Relaxed surfaces of NiNb3 (Pm-3n)

Miller indices refer to the conventional cell with roughly a = 5.1 Å. A slab's termination, or an adsorbate's site, needn't be the most stable one. Unless it was free, the lattice is the bulk crystal's, which may come from another functional.

A (111) slab (48 Nb and 16 Ni atoms), relaxed in r2SCAN:
64
Lattice="7.1693 0 0 0 12.4177 0 0 0 26.4875" pbc="T T F"
Ni 7.153 12.405 7.876
Nb 2.968 0.413 8.264
Nb 5.343 2.305 8.255
Nb 2.534 3.302 8.273
Nb 6.592 6.75 8.287
Nb 1.616 8.619 8.277
Nb 6.052 9.692 8.262
Ni 7.147 4.16 9.012
Ni 3.601 10.32 9.018
Nb 5.351 0.094 9.626
Nb 0.989 1.518 9.611
Nb 4.404 4.589 9.584
Nb 1.791 6.302 9.568
Nb 4.566 7.728 9.59
Nb 0.822 10.812 9.624
Ni 3.608 2.061 10.402
Ni 7.145 8.292 10.422
Nb 6.258 2.59 11.031
Nb 1.818 4.144 10.998
Nb 6.264 5.716 11.003
Nb 2.669 8.764 11.012
Nb 5.382 10.333 11.046
Nb 2.692 11.913 11.04
Ni 3.594 6.213 11.795
Ni 7.16 12.415 11.807
Nb 4.484 0.509 12.528
Nb 1.791 2.067 12.494
Nb 4.479 3.642 12.497
Nb 0.916 6.719 12.487
Nb 5.354 8.27 12.519
Nb 0.903 9.841 12.517
Ni 0.011 4.149 13.233
Ni 3.574 10.338 13.255
Nb 1.794 0.002 13.993
Nb 6.27 1.56 13.959
Nb 2.681 4.647 13.971
Nb 5.4 6.217 13.969
Nb 2.669 7.769 14
Nb 6.275 10.845 13.991
Ni 3.594 2.072 14.681
Ni 7.16 8.274 14.693
Nb 0.892 2.574 15.448
Nb 5.372 4.155 15.441
Nb 0.916 5.723 15.475
Nb 4.49 8.771 15.485
Nb 1.767 10.343 15.489
Nb 4.496 11.898 15.457
Ni 7.146 0.008 16.085
Ni 3.609 6.195 16.065
Nb 2.596 0.551 16.877
Nb 5.403 1.975 16.862
Nb 2.763 3.675 16.863
Nb 6.188 6.759 16.898
Nb 1.794 8.185 16.919
Nb 6.35 9.898 16.904
Ni 7.153 4.167 17.47
Ni 3.607 10.327 17.475
Nb 0.616 1.657 18.224
Nb 4.702 4.795 18.225
Nb 1.969 5.868 18.21
Nb 4.162 7.738 18.201
Nb 1.051 11.185 18.215
Nb 5.411 12.182 18.233
Ni 3.601 2.082 18.611

A (111) slab (24 Nb and 8 Ni atoms), relaxed in r2SCAN with the first 12 atoms held:
32
Lattice="7.1693 0 0 3.5847 6.2088 0 0 0 25.7558" pbc="T T F"
Nb 4.481 0.517 11.049
Nb 1.792 2.07 11.049
Nb 4.481 3.622 11.049
Ni 0 0 11.78
Nb 6.273 2.587 12.512
Nb 8.962 4.139 12.512
Nb 6.273 5.691 12.512
Ni 3.585 2.07 13.244
Nb 5.377 0 13.975
Nb 0.896 1.552 13.975
Nb 4.481 4.657 13.975
Ni 7.169 4.139 14.707
Ni 0 0 7.884
Nb 8.248 2.774 8.259
Nb 5.448 3.887 8.259
Nb 7.812 5.756 8.259
Ni 3.585 2.07 9.028
Nb 6.339 1.627 9.615
Nb 9.76 4.676 9.615
Nb 5.409 6.114 9.615
Ni 7.169 4.139 10.39
Nb 2.678 0.506 15.462
Nb 5.393 2.066 15.462
Nb 2.684 3.637 15.462
Ni 0 0 16.053
Nb 7.985 2.54 16.896
Nb 5.376 4.232 16.896
Nb 8.147 5.646 16.896
Ni 3.585 2.07 17.493
Nb 1.664 0.322 18.177
Nb 6.059 1.28 18.177
Nb 3.031 4.607 18.177

A (100) slab (18 Nb and 6 Ni atoms), relaxed in r2SCAN with the first 8 atoms held:
24
Lattice="5.0695 0 0 0 5.0695 0 0 0 28.7211" pbc="T T F"
Nb 0 2.535 12.459
Ni 0 0 13.727
Nb 2.535 1.267 13.727
Nb 2.535 3.802 13.727
Nb 0 2.535 14.994
Nb 1.267 0 16.262
Nb 3.802 0 16.262
Ni 2.535 2.535 16.262
Nb 0 2.535 7.487
Ni 0 0 8.621
Nb 2.535 1.301 8.728
Nb 2.535 3.768 8.728
Nb 0 2.535 9.895
Nb 1.277 0 11.182
Nb 3.793 0 11.182
Ni 2.535 2.535 11.219
Nb 0 2.535 17.546
Nb 2.535 1.261 18.748
Nb 2.535 3.809 18.748
Ni 0 0 18.782
Nb 0 2.535 20.213
Ni 2.535 2.535 21.036
Nb 1.241 0 21.18
Nb 3.829 0 21.18

A (211) slab (30 Nb and 10 Ni atoms), relaxed in r2SCAN:
40
Lattice="7.1693 0 0 0 8.7806 0 0 0 24.0933" pbc="T T F"
Nb 1.07 2.349 7.622
Nb 6.099 6.739 7.622
Nb 5.409 3.468 7.953
Nb 1.76 7.858 7.953
Ni 3.585 1.41 8.209
Ni 3.585 5.8 8.209
Nb 6.43 0.768 8.443
Nb 0.74 5.158 8.443
Nb 2.663 3.694 9.458
Nb 4.506 8.084 9.458
Nb 1.761 0.666 9.962
Ni 0.009 2.908 10.037
Nb 5.409 5.056 9.962
Ni 7.16 7.299 10.037
Nb 4.511 2.235 10.502
Nb 2.658 6.625 10.502
Nb 6.282 0.719 11.497
Nb 0.887 5.109 11.497
Ni 3.585 0 12.047
Nb 1.832 2.195 12.047
Ni 3.585 4.39 12.047
Nb 5.338 6.585 12.047
Nb 6.282 3.672 12.597
Nb 0.887 8.062 12.597
Nb 4.511 2.155 13.592
Nb 2.658 6.545 13.592
Ni 0.009 1.482 14.057
Nb 1.761 3.724 14.131
Ni 7.16 5.872 14.057
Nb 5.409 8.115 14.131
Nb 2.663 0.697 14.636
Nb 4.506 5.087 14.636
Nb 6.43 3.623 15.65
Nb 0.74 8.013 15.65
Ni 3.585 2.981 15.884
Ni 3.585 7.371 15.884
Nb 5.409 0.923 16.14
Nb 1.76 5.313 16.14
Nb 1.07 2.042 16.471
Nb 6.099 6.432 16.471

A (210) slab (60 Nb and 20 Ni atoms), relaxed in r2SCAN:
80
Lattice="5.0695 0 0 0 22.6715 0 0 0 26.1157" pbc="T T F"
Ni 0 22.6 7.858
Nb 0 4.668 8.096
Nb 0 16.02 8.14
Nb 2.535 0.487 8.467
Nb 2.535 11.691 8.532
Nb 2.535 6.13 8.573
Nb 2.535 17.474 8.597
Ni 2.535 3.427 8.713
Nb 1.315 9.017 8.714
Nb 3.755 9.017 8.714
Ni 2.535 14.734 8.7
Nb 1.305 20.368 8.747
Nb 3.765 20.368 8.747
Nb 0 2.385 9.089
Nb 0 13.727 9.076
Ni 0 6.776 9.575
Ni 0 18.127 9.598
Nb 0 11.346 10.091
Nb 0 0.071 10.269
Nb 2.535 12.947 10.702
Nb 2.535 1.627 10.752
Nb 1.267 4.544 10.808
Nb 3.802 4.544 10.808
Nb 2.535 7.348 10.788
Nb 1.269 15.879 10.815
Nb 3.8 15.879 10.815
Nb 2.535 18.69 10.806
Ni 2.535 21.56 10.838
Ni 2.535 10.198 10.865
Nb 0 9.065 11.383
Nb 0 20.413 11.428
Ni 0 13.566 11.839
Ni 0 2.281 11.911
Nb 0 6.78 12.462
Nb 0 18.12 12.473
Nb 2.535 2.843 13.006
Nb 1.265 11.34 13.019
Nb 3.804 11.34 13.019
Nb 2.535 14.16 12.988
Ni 2.535 5.668 13.058
Nb 2.535 8.492 13.11
Ni 2.535 17.004 13.058
Nb 2.535 19.847 13.128
Nb 1.265 22.667 13.097
Nb 3.804 22.667 13.097
Nb 0 15.887 13.643
Nb 0 4.555 13.654
Ni 0 9.055 14.204
Ni 0 20.441 14.277
Nb 0 2.27 14.733
Nb 0 13.594 14.688
Ni 2.535 1.137 15.251
Nb 2.535 3.988 15.328
Nb 1.267 6.792 15.308
Nb 3.802 6.792 15.308
Ni 2.535 12.447 15.278
Nb 2.535 15.318 15.31
Nb 1.269 18.129 15.301
Nb 3.8 18.129 15.301
Nb 2.535 9.709 15.364
Nb 2.535 21.06 15.414
Nb 0 11.265 15.847
Nb 0 22.662 16.025
Ni 0 4.56 16.54
Ni 0 15.88 16.518
Nb 0 8.951 17.027
Nb 0 20.28 17.04
Nb 1.315 2.319 17.402
Nb 3.755 2.319 17.402
Ni 2.535 7.908 17.403
Nb 1.305 13.639 17.369
Nb 3.765 13.639 17.369
Ni 2.535 19.273 17.415
Nb 2.535 5.206 17.542
Nb 2.535 16.533 17.518
Nb 2.535 10.849 17.649
Nb 2.535 22.317 17.584
Nb 0 6.667 18.02
Nb 0 17.987 17.976
Ni 0 11.408 18.258

A (110) slab (18 Nb and 6 Ni atoms), relaxed in r2SCAN with the first 8 atoms held:
24
Lattice="5.0695 0 0 0 7.1693 0 0 0 24.6379" pbc="T T F"
Nb 2.535 4.481 10.975
Nb 0 6.273 10.975
Nb 1.267 1.792 11.871
Nb 3.802 1.792 11.871
Nb 0 4.481 12.767
Nb 2.535 6.273 12.767
Ni 0 0 13.663
Ni 2.535 3.585 13.663
Nb 2.535 0.611 7.64
Nb 0 2.973 7.64
Nb 1.267 5.377 8.386
Nb 3.802 5.377 8.386
Nb 0 0.928 9.115
Nb 2.535 2.656 9.115
Ni 2.535 0.043 10.155
Ni 0 3.542 10.155
Nb 2.535 0.995 14.548
Nb 0 2.589 14.548
Nb 1.267 5.377 15.392
Nb 3.802 5.377 15.392
Nb 0 0.749 16.39
Nb 2.535 2.835 16.39
Ni 2.535 0.156 16.8
Ni 0 3.428 16.8

A (221) slab (84 Nb and 28 Ni atoms), relaxed in r2SCAN:
112
Lattice="11.3357 0 0 -4.5343 13.6029 0 0 0 26.6088" pbc="T T F"
Nb 2.998 2.412 7.639
Nb 5.511 12.596 7.582
Ni 1.148 0.334 7.821
Nb 7.627 0.509 8.097
Nb 5.351 7.476 8.251
Nb -2.724 11.22 8.283
Nb 3 11.165 8.315
Nb 5.095 4.149 8.363
Nb -0.344 4.314 8.376
Ni 2.271 4.608 8.526
Ni 0.036 11.318 8.616
Nb 10.024 1.514 8.718
Nb 7.842 8.284 8.76
Nb 3.492 0.308 9.061
Ni 5.625 1.9 9.148
Nb 8.095 3.803 9.074
Nb 1.33 7.177 9.108
Nb 5.742 10.514 9.076
Ni 3.435 8.789 9.256
Nb -1.214 9.029 9.531
Nb 1.058 2.245 9.596
Ni 6.844 5.96 9.814
Nb -1.59 6.019 9.872
Nb 3.996 5.999 9.92
Nb -3.936 12.761 9.926
Nb 1.761 12.751 9.98
Ni 4.539 12.818 10.019
Nb 1.106 9.776 10.404
Nb 3.382 3.017 10.457
Nb 7.931 1.727 10.696
Nb -1.184 11.949 10.736
Ni 10.195 3.417 10.821
Nb 1.1 5.182 10.779
Nb 5.717 8.512 10.773
Ni -3.378 10.185 10.774
Nb 5.698 3.783 11.199
Nb 3.413 10.596 11.212
Ni 2.259 0.735 11.639
Nb 5.07 0.754 11.602
Nb 10.739 0.774 11.578
Nb 8.503 7.536 11.552
Ni -0.014 7.555 11.618
Nb 2.83 7.553 11.624
Nb 7.968 4.533 11.995
Nb 5.683 11.32 12.032
Nb 5.679 6.564 12.449
Nb -1.146 9.996 12.444
Nb 1.118 3.232 12.467
Ni 3.405 4.922 12.507
Ni 1.113 11.721 12.486
Nb 3.372 13.435 12.456
Nb -1.137 5.313 12.878
Nb -3.401 12.07 12.882
Nb 3.977 2.255 13.33
Ni 6.801 2.267 13.304
Nb 9.626 2.279 13.279
Nb 1.685 9.087 13.305
Ni 4.534 9.069 13.304
Nb 7.384 9.05 13.304
Nb 1.133 6.068 13.727
Nb -1.13 12.824 13.731
Nb 1.149 1.302 14.142
Ni 7.956 6.416 14.123
Ni 5.663 13.215 14.102
Nb 5.697 4.702 14.152
Nb -1.121 8.141 14.164
Nb 3.389 11.574 14.16
Nb 5.635 0.001 14.614
Nb 3.385 6.817 14.577
Ni 0.008 3.799 14.97
Nb 2.864 3.761 15.031
Nb 8.533 3.78 15.007
Ni -2.253 10.582 14.991
Nb 6.239 10.584 14.984
Nb 0.565 10.602 15.057
Nb 7.905 0.751 15.41
Nb 5.656 7.541 15.397
Ni 3.408 1.118 15.788
Ni 1.111 7.953 15.835
Nb 3.352 9.625 15.836
Nb -3.368 12.955 15.83
Nb 5.672 2.808 15.913
Nb -1.083 6.188 15.873
Nb 10.221 1.517 16.151
Nb 7.962 8.361 16.205
Ni 4.529 5.319 16.59
Nb 7.307 5.387 16.629
Nb 1.669 5.376 16.683
Nb -0.678 12.118 16.737
Nb 5.073 12.138 16.689
Ni 2.224 12.177 16.794
Nb 1.209 2.29 17.013
Nb -1.053 9.108 17.078
Ni 5.634 9.348 17.353
Nb 5.508 0.731 17.534
Ni 7.978 2.634 17.461
Nb -1.225 4.226 17.548
Nb 3.327 7.624 17.533
Nb -3.597 10.96 17.501
Nb 1.227 9.853 17.849
Nb 3.579 3.02 17.89
Ni 9.032 6.819 17.993
Ni 6.797 13.529 18.083
Nb 2.611 0.22 18.232
Nb 8.508 0.385 18.245
Nb 0.456 6.917 18.325
Nb 6.068 6.973 18.294
Nb 3.718 10.661 18.358
Nb 5.976 4.025 18.512
Ni 1.119 4.2 18.788
Nb 10.605 2.123 18.97
Nb 3.558 5.541 19.027

A (321) slab (48 Nb and 16 Ni atoms), relaxed in r2SCAN:
64
Lattice="8.7806 0 0 2.9269 10.9514 0 0 0 24.9416" pbc="T T F"
Nb 3.386 1.777 7.585
Nb 8.248 9.894 7.845
Nb 0.996 0.275 7.939
Nb 2.354 5.551 7.894
Ni 1.27 3.126 7.994
Nb 7.924 4.849 8.049
Ni 5.739 3.197 8.112
Nb 6.656 7.694 8.172
Nb 3.48 8.247 8.722
Nb 5.184 5.777 8.826
Nb 8.038 1.879 9.049
Nb 9.516 7.305 8.983
Ni 5.831 10.132 8.994
Ni 10.383 10.171 9.12
Nb 5.022 1.002 9.433
Nb 3.637 3.784 9.535
Nb 9.435 4.559 10.096
Nb 2.16 1.755 10.188
Ni 7.295 6.259 10.443
Nb 8.078 8.959 10.415
Nb 6.661 3.495 10.464
Ni 2.918 6.287 10.493
Nb 5.097 8.033 10.721
Nb 3.674 10.709 10.801
Nb 6.586 0.568 11.44
Nb 10.957 8.775 11.419
Ni 8.763 2.316 11.763
Ni 4.416 2.383 11.811
Nb 5.123 5.101 11.792
Nb 6.573 10.593 11.759
Nb 9.518 6.823 12.08
Nb 2.182 4.085 12.165
Nb 6.598 7.649 12.776
Nb 8.043 4.91 12.861
Ni 4.364 9.35 13.131
Nb 2.208 1.14 13.182
Nb 3.658 6.633 13.15
Ni 8.799 9.418 13.179
Nb 8.048 0.214 13.502
Nb 6.604 2.959 13.523
Nb 5.107 1.025 14.14
Nb 3.684 3.7 14.22
Ni 5.863 5.446 14.449
Nb 9.484 2.774 14.527
Ni 1.486 5.474 14.499
Nb 10.9 8.239 14.478
Nb 8.126 7.175 14.846
Nb 6.621 9.978 14.754
Nb 5.143 7.949 15.407
Nb 3.759 10.731 15.508
Ni 7.179 1.562 15.822
Ni 2.95 1.602 15.947
Nb 9.523 9.855 15.892
Nb 8.045 4.429 15.959
Nb 3.597 5.957 16.116
Nb 5.301 3.486 16.22
Nb 2.124 4.039 16.77
Ni 3.041 8.537 16.83
Nb 9.637 6.885 16.892
Ni 7.51 8.608 16.948
Nb 4.858 0.507 17.003
Nb 6.427 6.183 17.048
Nb 0.533 1.84 17.097
Nb 5.395 9.957 17.357

A (310) slab (84 Nb and 28 Ni atoms), relaxed in r2SCAN:
112
Lattice="5.0695 0 0 0 32.0623 0 0 0 26.0018" pbc="T T F"
Nb 1.32 29.567 7.764
Nb 3.75 29.567 7.764
Nb 2.535 0.149 7.855
Nb 2.535 16.179 7.898
Nb 0 4.448 7.993
Nb 0 20.656 8.023
Ni 2.535 19.24 8.331
Ni 2.535 3.056 8.396
Ni 0 10.993 8.518
Nb 0 2.067 8.647
Nb 2.535 5.816 8.622
Nb 0 18.223 8.552
Nb 2.535 22.031 8.667
Ni 0 27.319 8.651
Nb 1.305 8.68 9.096
Nb 3.765 8.68 9.096
Nb 2.535 11.483 9.167
Nb 1.285 24.907 9.225
Nb 3.784 24.907 9.225
Nb 0 15.792 9.304
Nb 0 31.659 9.385
Nb 2.535 27.579 9.49
Ni 0 6.351 9.697
Ni 2.535 14.449 9.672
Ni 0 22.566 9.784
Nb 0 13.254 10.027
Ni 2.535 30.395 10.011
Nb 2.535 17.267 10.066
Nb 2.535 1.073 10.199
Nb 0 29.272 10.427
Nb 1.27 3.978 10.634
Nb 3.8 3.978 10.634
Nb 1.266 20.118 10.6
Nb 3.804 20.118 10.6
Nb 0 10.844 10.92
Nb 2.535 6.767 10.953
Nb 2.535 22.887 11.011
Nb 0 26.86 11.204
Ni 2.535 9.613 11.332
Ni 0 17.697 11.28
Ni 0 1.575 11.389
Nb 2.535 12.363 11.6
Ni 2.535 25.655 11.581
Nb 0 8.398 11.767
Nb 1.259 15.219 12.015
Nb 3.811 15.219 12.015
Nb 0 24.469 11.958
Nb 2.535 28.445 12.011
Nb 1.266 31.275 12.303
Nb 3.804 31.275 12.303
Nb 2.535 18.07 12.504
Nb 2.535 2.018 12.603
Nb 0 5.984 12.551
Nb 0 22.033 12.587
Ni 0 12.837 12.806
Ni 2.535 4.809 13.001
Ni 2.535 20.84 13.001
Ni 0 28.844 13.196
Nb 2.535 7.601 13.399
Nb 0 19.648 13.415
Nb 0 3.635 13.451
Nb 2.535 23.611 13.497
Nb 1.266 10.406 13.699
Nb 3.804 10.406 13.699
Nb 2.535 13.236 13.991
Nb 0 17.212 14.044
Nb 1.259 26.462 13.987
Nb 3.811 26.462 13.987
Nb 0 1.221 14.235
Ni 2.535 16.026 14.421
Nb 2.535 29.318 14.402
Ni 0 8.043 14.613
Ni 2.535 0.006 14.67
Ni 0 23.984 14.722
Nb 0 14.821 14.798
Nb 2.535 2.852 15.049
Nb 2.535 18.794 14.991
Nb 0 30.837 15.081
Nb 1.27 5.641 15.368
Nb 3.8 5.641 15.368
Nb 1.266 21.563 15.402
Nb 3.804 21.563 15.402
Nb 0 12.409 15.574
Nb 2.535 8.545 15.803
Nb 2.535 24.414 15.936
Ni 2.535 11.286 15.991
Nb 0 28.427 15.975
Ni 0 19.115 16.217
Ni 0 3.267 16.305
Ni 2.535 27.232 16.329
Nb 2.535 14.102 16.512
Nb 0 10.022 16.617
Nb 0 25.889 16.698
Nb 1.285 16.774 16.776
Nb 3.784 16.774 16.776
Nb 2.535 30.198 16.834
Nb 1.305 0.939 16.906
Nb 3.765 0.939 16.906
Nb 2.535 19.65 17.335
Nb 2.535 3.802 17.38
Nb 0 7.551 17.354
Ni 0 14.362 17.351
Nb 0 23.458 17.45
Ni 0 30.688 17.484
Ni 2.535 6.563 17.606
Ni 2.535 22.441 17.67
Nb 0 5.17 18.009
Nb 0 21.025 17.979
Nb 2.535 9.469 18.147
Nb 2.535 25.502 18.104
Nb 1.32 12.114 18.238
Nb 3.75 12.114 18.238
